Relaxed structures: Fd-3m Si(111) on P-6m2 GaSe(0001)

1 cell of Si(111) on 1 of GaSe(0001), with [01-1] along [11-20]; the film is strained by −2.1% and −2.1% in the plane and +1.1% along its normal. The learned potential PET-MAD placed the film on the substrate, for up to three pairs of terminations. DFT then relaxed up to 6 Å on each side of the interface, with the rest of the substrate held and the rest of the film rigid, and the same atoms of each slab alone.

The strained slab of Fd-3m Si(111) alone (HSi16), relaxed in r2SCAN+rVV10:
17
Lattice="3.7598 0 0 -1.8799 3.2561 0 0 0 38.4" pbc="T T F"
Si -0.073 2.108 7.066
Si 1.806 3.195 7.725
Si 1.796 3.195 10.094
Si 1.795 1.025 10.9
Si 1.796 1.023 13.256
Si -0.084 2.108 14.076
Si -0.084 2.108 16.427
Si 1.796 3.193 17.247
Si 1.796 3.193 19.598
Si 1.796 1.023 20.418
Si 1.796 1.023 22.769
Si -0.084 2.108 23.589
Si -0.081 2.117 25.933
Si 1.798 3.203 26.749
Si 1.798 3.204 29.093
Si 1.797 1.034 29.887
H 1.797 1.038 31.381

The interface (Ga8HSe8Si16), relaxed in r2SCAN+rVV10:
33
Lattice="3.7598 0 0 -1.8799 3.2561 0 0 0 69.12" pbc="T T F"
Se 1.879 1.089 6.583
Ga 3.757 0.003 7.745
Ga 0.001 0 10.186
Se 1.88 1.085 11.346
Se 0 0 14.613
Ga 0 2.171 15.771
Ga 0 2.171 18.202
Se 0 0 19.359
Se 1.88 1.085 22.626
Ga 0 0 23.784
Ga 0 0 26.216
Se 1.88 1.085 27.374
Se 0 0 30.641
Ga 0 2.17 31.805
Ga 0.025 2.163 34.252
Se -1.852 3.247 35.438
Si 1.748 1.069 38.02
Si -0.134 2.156 38.772
Si -0.15 2.16 41.132
Si 1.729 3.245 41.949
Si 1.733 3.244 44.303
Si 1.733 1.073 45.124
Si 1.733 1.073 47.474
Si -0.147 2.158 48.295
Si -0.147 2.158 50.645
Si 1.733 3.244 51.466
Si 1.733 3.244 53.816
Si 1.733 1.073 54.637
Si 1.736 1.082 56.981
Si -0.144 2.168 57.796
Si -0.144 2.169 60.141
Si 1.735 3.255 60.934
H 3.615 0.003 62.428
